Relaxed structures: I4/mmm Mn2Au(001) on Pnma Ca2Si(100)

4 cells of Mn2Au(001) on 1 of Ca2Si(100), with [1-10] along [010]; the film is strained by +2.9% and −3.8% in the plane and +0.5% along its normal. The learned potential PET-MAD placed the film on the substrate, for up to three pairs of terminations. DFT then relaxed up to 6 Å on each side of the interface, with the rest of the substrate held and the rest of the film rigid, and the same atoms of each slab alone.

The interface (12 Au, 24 Ca, 24 Mn and 12 Si atoms), relaxed in r2SCAN+rVV10:
72
Lattice="4.809 0 0 0 8.9982 0 0 0 48" pbc="T T F"
Ca 1.2 7.293 6.675
Ca 1.195 3.648 7.148
Si 3.605 5.552 7.792
Si 1.201 0.95 8.206
Ca 3.607 8.471 8.844
Ca 3.609 2.896 9.73
Ca 1.206 6.114 10.092
Ca 1.202 0.677 11.171
Si 3.607 8.062 11.83
Si 1.202 3.563 11.877
Ca 3.607 5.175 12.579
Ca 3.607 1.607 13.606
Ca 1.202 7.391 13.897
Ca 1.202 3.823 14.923
Si 3.607 5.436 15.625
Si 1.202 0.936 15.672
Ca 3.607 8.322 16.374
Ca 3.607 2.892 17.401
Ca 1.202 6.106 17.692
Ca 1.202 0.676 18.718
Si 3.607 8.062 19.42
Si 1.202 3.563 19.467
Ca 3.607 5.175 20.169
Ca 3.607 1.607 21.195
Ca 1.202 7.391 21.486
Ca 1.202 3.823 22.513
Si 3.607 5.436 23.215
Si 1.201 0.97 23.312
Ca 3.605 8.299 24.02
Ca 3.606 2.747 24.699
Ca 1.2 6.074 25.335
Ca 1.198 0.466 26.509
Si 3.603 7.954 26.922
Ca 3.602 5.287 27.881
Ca 3.602 1.739 28.194
Si 1.197 3.546 28.867
Mn 3.602 8.045 29.824
Mn 1.197 5.824 30.098
Mn 1.197 1.334 30.157
Mn 3.601 3.631 30.279
Mn 1.198 8.087 31.323
Mn 3.601 1.306 31.419
Mn 3.601 5.89 31.404
Mn 1.196 3.596 31.523
Au 1.196 1.323 32.887
Au 3.601 3.6 32.921
Au 1.196 5.87 32.876
Au 3.602 8.097 32.859
Mn 3.601 1.344 34.317
Mn 1.196 3.599 34.316
Mn 3.601 5.856 34.313
Mn 1.197 8.096 34.309
Mn 1.196 1.35 35.677
Mn 3.601 3.6 35.677
Mn 1.196 5.849 35.677
Mn 3.601 8.099 35.677
Au 3.601 1.35 37.111
Au 1.196 3.6 37.111
Au 3.601 5.849 37.111
Au 1.196 8.099 37.111
Mn 1.196 1.35 38.544
Mn 3.601 3.6 38.544
Mn 1.196 5.849 38.544
Mn 3.601 8.099 38.544
Mn 3.601 1.35 39.925
Mn 1.196 3.6 39.925
Mn 3.601 5.849 39.925
Mn 1.196 8.099 39.925
Au 1.196 1.35 41.359
Au 3.601 3.6 41.359
Au 1.196 5.849 41.359
Au 3.601 8.099 41.359

The strained slab of I4/mmm Mn2Au(001) alone (12 Au and 24 Mn atoms), relaxed in r2SCAN+rVV10:
36
Lattice="4.809 0 0 0 8.9982 0 0 0 25.6" pbc="T T F"
Mn 1.196 1.361 7.147
Mn 3.6 3.61 7.147
Mn 1.196 5.86 7.147
Mn 3.6 8.109 7.147
Mn 3.601 1.361 8.502
Mn 1.196 3.61 8.502
Mn 3.601 5.86 8.502
Mn 1.196 8.11 8.502
Au 1.196 1.361 9.968
Au 3.601 3.61 9.968
Au 1.196 5.86 9.968
Au 3.601 8.109 9.968
Mn 3.6 1.361 11.401
Mn 1.196 3.61 11.401
Mn 3.6 5.86 11.401
Mn 1.196 8.109 11.401
Mn 1.196 1.361 12.774
Mn 3.601 3.61 12.774
Mn 1.196 5.86 12.774
Mn 3.601 8.109 12.774
Au 3.601 1.361 14.207
Au 1.196 3.61 14.207
Au 3.601 5.86 14.207
Au 1.196 8.109 14.207
Mn 1.196 1.361 15.641
Mn 3.601 3.61 15.641
Mn 1.196 5.86 15.641
Mn 3.601 8.109 15.641
Mn 3.601 1.361 17.022
Mn 1.196 3.61 17.022
Mn 3.601 5.86 17.022
Mn 1.196 8.109 17.022
Au 1.196 1.361 18.456
Au 3.601 3.61 18.456
Au 1.196 5.86 18.456
Au 3.601 8.109 18.456

The interface (12 Au, 24 Ca, 24 Mn and 12 Si atoms), relaxed in r2SCAN+rVV10:
72
Lattice="4.809 0 0 0 8.9982 0 0 0 48" pbc="T T F"
Ca 1.2 7.293 6.606
Ca 1.195 3.648 7.079
Si 3.605 5.552 7.722
Si 1.201 0.95 8.137
Ca 3.607 8.471 8.775
Ca 3.609 2.896 9.661
Ca 1.206 6.114 10.023
Ca 1.202 0.677 11.101
Si 1.202 3.563 11.808
Si 3.607 8.062 11.761
Ca 3.607 5.175 12.51
Ca 3.607 1.607 13.537
Ca 1.202 7.391 13.827
Ca 1.202 3.823 14.854
Si 1.202 0.936 15.603
Si 3.607 5.436 15.556
Ca 3.607 8.322 16.305
Ca 3.607 2.892 17.331
Ca 1.202 6.106 17.622
Ca 1.202 0.676 18.649
Si 1.202 3.563 19.398
Si 3.607 8.062 19.351
Ca 3.607 5.175 20.1
Ca 3.607 1.607 21.126
Ca 1.202 7.391 21.417
Ca 1.202 3.823 22.444
Si 3.607 5.436 23.146
Si 1.204 0.954 23.248
Ca 3.609 8.306 23.986
Ca 3.609 2.887 24.886
Ca 1.207 6.046 25.353
Ca 1.207 0.5 26.381
Si 3.61 8.001 26.942
Si 1.211 3.459 27.067
Ca 3.617 5.341 27.964
Ca 3.617 1.787 28.214
Au 3.603 8.081 29.629
Au 1.21 1.448 30.004
Au 1.209 5.738 30.018
Au 3.568 3.665 30.309
Mn 1.199 8.114 31.256
Mn 3.61 1.267 31.422
Mn 3.611 6.005 31.411
Mn 1.172 3.599 31.514
Mn 1.198 1.341 32.831
Mn 1.199 5.891 32.83
Mn 3.604 8.125 32.803
Mn 3.598 3.621 32.937
Au 1.199 8.117 34.246
Au 3.603 1.351 34.269
Au 1.195 3.619 34.286
Au 3.603 5.894 34.263
Mn 1.198 1.37 35.696
Mn 3.602 3.62 35.696
Mn 1.198 5.87 35.696
Mn 3.602 8.119 35.696
Mn 3.602 1.37 37.077
Mn 1.198 3.62 37.077
Mn 3.602 5.87 37.077
Mn 1.198 8.119 37.077
Au 1.198 1.37 38.511
Au 3.602 3.62 38.511
Au 1.198 5.87 38.511
Au 3.602 8.119 38.511
Mn 3.602 1.37 39.944
Mn 1.198 3.62 39.944
Mn 3.602 5.87 39.944
Mn 1.198 8.119 39.944
Mn 1.198 1.37 41.325
Mn 3.602 3.62 41.325
Mn 1.198 5.87 41.325
Mn 3.602 8.119 41.325

The strained slab of I4/mmm Mn2Au(001) alone (12 Au and 24 Mn atoms), relaxed in r2SCAN+rVV10:
36
Lattice="4.809 0 0 0 8.9982 0 0 0 25.6" pbc="T T F"
Au 1.199 1.371 7.196
Au 3.603 3.621 7.196
Au 1.199 5.87 7.196
Au 3.603 8.12 7.196
Mn 3.603 1.371 8.554
Mn 1.198 3.621 8.554
Mn 3.603 5.87 8.554
Mn 1.198 8.12 8.554
Mn 1.198 1.371 9.972
Mn 3.603 3.621 9.972
Mn 1.198 5.87 9.972
Mn 3.603 8.12 9.972
Au 3.603 1.371 11.384
Au 1.198 3.621 11.384
Au 3.603 5.87 11.384
Au 1.198 8.12 11.384
Mn 1.199 1.371 12.826
Mn 3.603 3.621 12.826
Mn 1.199 5.87 12.826
Mn 3.603 8.12 12.826
Mn 3.603 1.371 14.207
Mn 1.199 3.621 14.207
Mn 3.603 5.87 14.207
Mn 1.199 8.12 14.207
Au 1.199 1.371 15.641
Au 3.603 3.621 15.641
Au 1.199 5.87 15.641
Au 3.603 8.12 15.641
Mn 3.603 1.371 17.074
Mn 1.199 3.621 17.074
Mn 3.603 5.87 17.074
Mn 1.199 8.12 17.074
Mn 1.199 1.371 18.456
Mn 3.603 3.621 18.456
Mn 1.199 5.87 18.456
Mn 3.603 8.12 18.456
